Relaxed structures: TlBiCl4

In TlBiCl4, a fraction x of the Bi atoms was replaced by As. Every composition used one cell of 12 atoms with 2 of these sites, and the atoms and the lattice relaxed.

TlAsCl4 (Cmmm), relaxed in PBEsol (GPAW):
{"group": "Cmmm", "cell": {"a": 9.627, "b": 9.786, "c": 3.764}, "sites": [["As", "2b", 0, 0.5, 0], ["Cl", "4g", 0.2473, 0, 0], ["Cl", "4j", 0, 0.3251, 0.5], ["Tl", "2d", 0, 0, 0.5]]}
